Relaxed point defects in SiO2 (C2/m)

Each is one defect in a periodic cell, named by the atoms that it adds and removes. Nearby atoms may have rearranged, and its site needn't be the most stable one. Unless it was free, the lattice is the bulk crystal's, which may come from another functional.

One interstitial Ag atom (AgO48Si24, net moment 1 μB), relaxed in r2SCAN with the lattice free:
73
Lattice="-10.4307 0.0004 0.0117 2.8364 -7.5405 8.5842 16.1033 0.0024 17.1596" pbc="T T T"
O -1.261 -1.72 2.244
Si 0.313 -1.521 2.56
Si -2.792 -1.521 2.727
O 0.618 -1.918 4.096
O -2.929 -1.935 4.282
Si 0.475 -1.532 5.659
Si -2.63 -1.53 5.816
O -1.058 -1.729 6.138
O 1.433 -2.481 6.526
O -3.901 -5.061 6.745
O -3.508 -2.449 6.788
O 1.608 -5.069 7.025
Si -3.689 -3.773 7.687
Si 1.523 -3.598 7.688
O -2.374 -4.032 8.565
O 0.218 -3.528 8.612
O 5.463 -3.546 8.614
O 2.84 -3.297 8.558
Si -1.097 -3.762 9.496
Si 4.119 -3.592 9.483
O 4.002 -5.052 10.164
O -0.914 -5.048 10.447
O -1.32 -2.44 10.388
O 4.176 -2.458 10.63
O 1.579 -5.78 10.849
O 3.568 -7.525 10.884
O -0.391 -7.521 11.12
Si 3.154 -5.988 11.153
O 6.678 -1.933 11.239
Si 0.045 -5.981 11.323
Si 8.239 -1.526 11.356
Si 5.136 -1.534 11.522
O 3.469 -5.595 12.688
O -0.101 -5.572 12.877
O 8.74 -1.735 12.876
O 4.792 -1.763 13.084
Si 3.315 -5.992 14.247
Si 0.206 -5.99 14.405
Si 8.403 -1.532 14.44
O 3.751 -7.533 14.457
O -0.206 -7.531 14.645
Si 5.294 -1.535 14.602
O 1.78 -5.789 14.715
O 6.859 -1.926 14.722
O 4.267 -5.048 15.127
O 9.362 -2.474 15.308
O 9.768 -5.08 15.381
O 4.446 -2.458 15.602
Si 4.337 -3.921 16.279
Si 9.554 -3.753 16.267
O 5.627 -4.221 17.187
O 3.005 -3.97 17.165
O 8.25 -3.981 17.169
O 10.842 -3.482 17.182
Si 6.931 -3.922 18.074
Si 12.147 -3.741 18.076
O 6.837 -2.455 18.746
O 11.955 -5.061 18.98
O 12.346 -2.448 19.014
O 7.011 -5.047 19.229
O 11.269 -7.523 19.509
O 7.733 -7.524 19.722
O 9.515 -5.573 19.818
Si 11.075 -5.983 19.946
Si 7.976 -5.977 20.11
O 11.564 -5.78 21.471
Ag 14.821 -4.84 21.495
O 7.643 -5.75 21.675
Si 11.238 -5.995 23.037
Si 8.133 -5.989 23.198
O 9.697 -5.598 23.331
O 11.493 -7.535 23.441
O 7.913 -7.533 23.608

One interstitial N atom (NO48Si24, net moment 3 μB), relaxed in r2SCAN with the lattice free:
73
Lattice="10.4311 0 -0.0161 2.8329 7.5413 8.6048 16.0968 0 17.1935" pbc="T T T"
O 10.915 0.011 2.252
O 7.319 0.013 2.452
O 9.129 1.938 2.55
Si 10.695 1.553 2.67
Si 7.584 1.557 2.84
O 11.197 1.788 4.186
O 7.25 1.788 4.403
Si 10.863 1.557 5.749
Si 7.752 1.553 5.919
O 9.318 1.938 6.039
O 11.128 0.013 6.137
O 7.532 0.011 6.337
O 11.816 2.494 6.631
O 6.602 5.079 6.646
O 6.899 2.47 6.916
O 12.114 5.101 6.915
Si 11.929 3.701 7.694
Si 6.714 3.866 7.702
O 13.195 3.407 8.634
O 10.589 3.8 8.565
O 15.805 3.764 8.554
O 7.98 4.156 8.644
Si 14.516 3.686 9.5
Si 9.3 3.873 9.511
O 9.172 2.465 10.289
O 14.391 5.089 10.286
O 14.669 2.478 10.556
O 9.448 5.075 10.574
O 17.165 1.751 10.942
O 19.154 0.011 11.035
O 11.958 5.625 11.116
O 15.2 0.009 11.254
Si 18.738 1.551 11.265
Si 13.522 6.009 11.268
Si 15.637 1.552 11.434
Si 10.42 6.009 11.438
O 19.037 1.975 12.795
O 13.997 5.776 12.792
N 12.056 2.761 12.899
O 15.507 1.975 12.987
O 10.115 5.776 13.006
Si 18.907 1.552 14.349
Si 13.693 6.009 14.36
O 19.344 0.009 14.528
Si 15.806 1.551 14.517
Si 10.591 6.009 14.53
O 15.389 0.011 14.747
O 12.155 5.625 14.682
O 17.378 1.751 14.84
O 19.875 2.478 15.227
O 14.665 5.075 15.225
O 14.941 2.465 15.509
O 20.153 5.089 15.496
Si 20.028 3.686 16.283
Si 14.813 3.873 16.288
O 21.349 3.407 17.149
O 13.523 3.8 17.233
O 18.739 3.764 17.229
O 16.133 4.156 17.154
Si 22.615 3.701 18.089
Si 17.398 3.866 18.097
O 17.214 2.47 18.882
O 22.43 5.101 18.868
O 22.728 2.494 19.151
O 17.511 5.079 19.153
O 20 5.81 19.567
Si 21.575 6.01 19.872
Si 18.467 6.007 20.042
O 21.891 5.583 21.398
O 18.319 5.583 21.594
Si 21.742 6.007 22.95
Si 18.634 6.01 23.12
O 20.209 5.81 23.425

One interstitial B atom (BO48Si24, net moment 1 μB), relaxed in r2SCAN with the lattice free:
73
Lattice="10.2007 0.0818 0.0625 2.8947 7.4615 8.6747 15.8715 0.0579 17.4707" pbc="T T T"
O 8.867 1.72 2.739
Si 10.454 1.449 2.885
Si 7.304 1.543 3.105
O 10.927 1.786 4.396
O 7.058 1.954 4.652
Si 10.665 1.493 5.964
Si 7.522 1.59 6.159
O 9.117 1.8 6.31
O 6.808 5.087 6.44
O 7.153 0.053 6.488
O 11.89 5.047 6.661
O 11.593 2.445 6.856
O 6.779 2.563 7.209
Si 11.821 3.801 7.689
Si 6.816 4.105 7.713
O 13.237 3.732 8.421
O 8.133 4.386 8.584
O 5.526 4.466 8.602
O 10.679 3.978 8.809
Si 14.47 3.888 9.413
Si 9.287 3.96 9.614
O 14.895 2.392 9.831
O 8.976 2.496 10.226
O 14.101 4.806 10.681
O 9.322 4.997 10.847
O 18.725 0.122 10.939
Si 15.361 1.547 11.096
O 13.71 7.365 11.238
Si 18.486 1.65 11.405
O 16.882 1.908 11.493
O 11.756 5.655 11.53
O 9.796 7.458 11.555
Si 13.353 5.841 11.651
Si 10.193 5.918 11.83
O 14.313 1.971 12.286
O 19.124 1.932 12.869
O 13.833 5.529 13.164
O 9.883 5.561 13.378
B 14.22 1.98 13.602
Si 18.687 1.674 14.416
O 17.113 1.975 14.522
Si 13.528 5.878 14.716
O 18.961 0.129 14.804
Si 10.37 5.957 14.873
Si 15.605 1.588 14.982
O 11.955 5.675 15.021
O 13.922 7.421 14.992
O 19.506 2.617 15.431
O 14.414 4.918 15.655
O 19.783 5.163 16.022
O 15.301 2.463 16.295
Si 19.523 3.693 16.64
Si 14.576 3.797 16.811
O 23.323 3.445 17.396
O 18.101 3.737 17.398
O 20.7 3.312 17.68
O 15.556 4.338 17.982
Si 22.103 3.586 18.425
Si 16.984 3.828 18.557
O 22.19 5.098 18.996
O 16.887 2.369 19.245
O 18.065 7.441 19.482
O 22.26 2.527 19.634
O 17.383 4.898 19.693
O 19.867 5.612 20.006
Si 21.422 6.041 20.039
Si 18.339 6.044 20.252
O 21.996 5.822 21.525
O 18.068 6.274 21.825
Si 21.64 6.042 23.081
O 20.104 5.581 23.369
Si 18.555 6.068 23.356
O 18.439 7.487 24.113

One interstitial Na atom (NaO48Si24, net moment 1 μB), relaxed in r2SCAN with the lattice free:
73
Lattice="10.4094 -0.004 0.0064 2.8421 7.4897 8.5347 16.1004 -0.0287 17.0957" pbc="T T T"
O 9.034 1.923 2.784
Si 10.587 1.494 2.911
Si 7.493 1.508 3.056
O 11.086 1.706 4.43
O 7.129 1.745 4.614
Si 10.74 1.519 5.994
Si 7.618 1.526 6.139
O 9.19 1.891 6.26
O 11.02 -0.007 6.434
O 6.719 5.043 6.427
O 7.363 -0.008 6.58
O 12.141 5.063 6.614
O 11.688 2.475 6.856
O 6.794 2.494 7.125
Si 11.963 3.845 7.651
Si 6.778 4.019 7.673
O 13.315 3.65 8.491
O 8.107 4.335 8.52
O 5.482 4.225 8.601
O 10.733 4.204 8.616
Si 14.586 3.819 9.448
Si 9.376 3.984 9.443
Na 12.874 -0.001 9.946
O 9.298 2.447 9.942
O 14.814 2.395 10.183
O 14.327 4.97 10.537
O 9.377 4.97 10.723
O 17.318 1.774 10.76
Si 18.903 1.483 10.953
O 13.603 7.436 11.02
Si 15.77 1.478 11.088
O 10.12 7.441 11.219
O 11.877 5.473 11.379
Si 13.432 5.899 11.484
Si 10.334 5.893 11.625
O 19.325 1.789 12.481
O 15.467 1.746 12.644
O 13.944 5.724 13.004
O 9.955 5.689 13.184
Si 19.006 1.54 14.045
Si 15.916 1.532 14.181
O 19.242 -0.015 14.41
O 17.469 1.945 14.355
O 15.714 -0.011 14.601
Si 13.584 5.949 14.561
Si 10.458 5.939 14.701
O 12.031 5.581 14.817
O 19.975 2.457 14.938
O 14.992 2.446 15.111
O 14.522 5.015 15.459
O 20.054 4.983 15.717
Si 20.015 3.442 16.218
Si 14.788 3.612 16.199
O 21.32 3.092 17.087
O 18.696 3.214 17.105
O 23.947 3.202 17.125
O 16.117 3.778 17.078
Si 22.611 3.407 17.991
Si 17.412 3.575 17.995
O 22.558 4.929 18.537
O 17.654 4.963 18.786
O 17.182 2.372 19.035
O 22.051 7.435 19.113
O 22.628 2.382 19.24
O 18.221 7.433 19.247
O 20.159 5.607 19.323
Si 21.743 5.904 19.517
Si 18.613 5.907 19.656
O 22.156 5.63 21.054
O 18.32 5.678 21.22
Si 21.846 5.913 22.615
Si 18.76 5.927 22.753
O 20.311 5.515 22.944

One interstitial F atom (FO48Si24, net moment 1 μB), relaxed in r2SCAN with the lattice free:
73
Lattice="10.359 0.042 0.0316 2.8819 7.4368 8.4534 16.0629 0.0272 16.9715" pbc="T T T"
O 7.51 0.038 1.872
Si 10.898 1.543 2.284
Si 7.775 1.556 2.348
O 11.37 1.756 3.817
O 7.391 1.701 3.908
Si 7.869 1.574 5.441
Si 10.951 1.556 5.365
O 9.416 2.028 5.578
O 7.724 0.044 5.941
O 11.915 2.442 6.293
O 6.927 2.516 6.329
O 6.355 5.005 7
O 11.912 4.919 7.187
Si 6.76 3.552 7.548
Si 11.96 3.359 7.621
O 8.153 3.677 8.327
O 13.328 3.036 8.4
O 10.696 3.021 8.561
O 15.961 3.047 8.555
Si 14.591 3.371 9.335
Si 9.385 3.544 9.338
O 14.579 4.933 9.769
O 9.671 4.993 9.974
O 14.012 7.44 10.305
O 9.02 2.49 10.497
O 12.175 5.545 10.597
O 14.52 2.441 10.65
Si 13.746 5.907 10.742
Si 10.626 5.958 10.819
O 18.679 0.074 11.078
Si 18.529 1.616 11.524
O 16.971 2.037 11.53
Si 15.424 1.574 11.657
O 14.215 5.681 12.273
O 10.256 5.821 12.383
O 19.139 1.813 13.016
O 14.897 1.834 13.155
Si 13.817 5.886 13.827
Si 10.737 5.943 13.917
O 12.273 5.451 14.054
O 13.992 7.44 14.226
F 23.195 1.209 14.556
Si 14.399 1.389 14.616
Si 18.909 1.624 14.599
O 14.777 4.977 14.738
O 17.349 2.145 14.788
O 20.15 5.067 14.859
O 19.033 0.101 15.086
O 19.945 2.502 15.446
O 14.653 2.523 15.721
Si 20.086 3.991 16.056
Si 14.83 4.088 16.087
O 21.428 4.056 16.915
O 16.213 4.362 16.851
O 18.825 4.344 16.983
O 13.629 4.537 17.065
Si 17.473 4.043 17.79
Si 22.692 4.06 17.893
O 17.456 2.488 18.253
O 22.923 2.565 18.447
O 25.398 1.961 19.115
O 17.432 4.994 19.102
O 22.43 5.067 19.119
O 18.174 7.447 19.73
O 19.917 5.466 19.823
Si 21.444 5.968 19.998
Si 18.37 5.88 20.063
O 21.889 5.834 21.539
O 17.967 5.618 21.608
Si 18.371 5.933 23.144
Si 21.533 6.032 23.097
O 19.964 5.755 23.34
O 17.944 7.436 23.539
